Relaxed crystal structures

KNaNdTaO5 (P4/nmm), relaxed in r2SCANh:
{"group": "P4/nmm", "origin": 2, "cell": {"a": 5.732, "c": 8.234}, "sites": [["K", "2a", 0.75, 0.25, 0], ["Na", "2c", 0.25, 0.25, 0.2408], ["Nd", "2b", 0.75, 0.25, 0.5], ["Ta", "2c", 0.25, 0.25, 0.7431], ["O", "2c", 0.25, 0.25, 0.9661], ["O", "8j", 0.0203, 0.0203, 0.6725]]}

RbNaLaTaO5 (P4/nmm), relaxed in r2SCANh:
{"group": "P4/nmm", "origin": 2, "cell": {"a": 5.833, "c": 8.297}, "sites": [["Rb", "2a", 0.75, 0.25, 0], ["Na", "2c", 0.25, 0.25, 0.2405], ["La", "2b", 0.75, 0.25, 0.5], ["Ta", "2c", 0.25, 0.25, 0.7431], ["O", "2c", 0.25, 0.25, 0.9637], ["O", "8j", 0.0229, 0.0229, 0.6746]]}

NaTaWO6 (Pnma), relaxed in r2SCANh:
{"group": "Pnma", "cell": {"a": 7.542, "b": 7.266, "c": 10.102}, "sites": [["Na", "4c", 0.2513, 0.25, 0.7493], ["Ta", "4a", 0, 0, 0], ["W", "4c", 0.2897, 0.25, 0.2365], ["O", "4c", -0.0034, 0.25, 0.9256], ["O", "4c", 0.0084, 0.25, 0.3194], ["O", "8d", 0.1889, 0.0677, 0.1257], ["O", "8d", 0.8207, 0.0652, 0.1337]]}

NaTaO3 (Fd-3m), relaxed in r2SCANh:
{"group": "Fd-3m", "origin": 2, "cell": {"a": 10.381}, "sites": [["Na", "16d", 0.5, 0.5, 0.5], ["Ta", "16c", 0, 0, 0], ["O", "48f", 0.3195, 0.125, 0.125]]}

CsNaLaTaO5 (P4/nmm), relaxed in r2SCANh:
{"group": "P4/nmm", "origin": 2, "cell": {"a": 5.896, "c": 8.416}, "sites": [["Cs", "2a", 0.75, 0.25, 0], ["Na", "2c", 0.25, 0.25, 0.2415], ["La", "2b", 0.75, 0.25, 0.5], ["Ta", "2c", 0.25, 0.25, 0.7366], ["O", "2c", 0.25, 0.25, 0.9539], ["O", "8j", 0.0243, 0.0243, 0.6706]]}

Na2Pa2Ta2O11 (C2/c), relaxed in r2SCANh:
{"group": "C2/c", "cell": {"a": 11.105, "b": 6.896, "c": 13.07, "beta": 107.63}, "sites": [["Na", "8f", 0.9311, 0.7279, 0.4853], ["Ta", "4e", 0, 0.0957, 0.75], ["Pa", "8f", 0.1879, 0.5734, 0.7529], ["Ta", "4c", 0.25, 0.25, 0], ["O", "4e", 0, 0.5551, 0.75], ["O", "8f", 0.3749, 0.3974, 0.7479], ["O", "8f", 0.861, 0.742, 0.2889], ["O", "8f", 0.9112, 0.8411, 0.101], ["O", "8f", 0.7565, 0.5028, 0.0813], ["O", "8f", 0.6487, 0.8816, 0.083]]}

NaUTaO6 (Pnma), relaxed in r2SCANh:
{"group": "Pnma", "cell": {"a": 7.38, "b": 7.761, "c": 10.725}, "sites": [["Na", "4c", 0.2128, 0.25, 0.7212], ["U", "4a", 0, 0, 0], ["Ta", "4c", 0.2895, 0.25, 0.2232], ["O", "4c", -0.0104, 0.25, 0.9126], ["O", "4c", 0.043, 0.25, 0.2989], ["O", "8d", 0.2294, 0.0617, 0.1196], ["O", "8d", 0.8409, 0.0666, 0.1312]]}

NaThTaO5 (P4/nmm), relaxed in r2SCANh:
{"group": "P4/nmm", "origin": 2, "cell": {"a": 5.632, "c": 8.609}, "sites": [["Na", "2c", 0.25, 0.25, 0.2008], ["Th", "2b", 0.75, 0.25, 0.5], ["Ta", "2c", 0.25, 0.25, 0.7422], ["O", "2c", 0.25, 0.25, 0.9466], ["O", "8j", 0.0183, 0.0183, 0.6579]]}

NaTlTa2O6 (Pnma), relaxed in r2SCANh:
{"group": "Pnma", "cell": {"a": 7.517, "b": 7.349, "c": 10.541}, "sites": [["Na", "4c", 0.2405, 0.25, 0.757], ["Tl", "4b", 0, 0, 0.5], ["Ta", "4a", 0, 0, 0], ["Ta", "4c", 0.2496, 0.25, 0.2498], ["O", "4c", 0.0015, 0.25, 0.9334], ["O", "4c", -0.0001, 0.25, 0.3102], ["O", "8d", 0.1877, 0.0578, 0.1264], ["O", "8d", 0.8124, 0.0579, 0.1263]]}
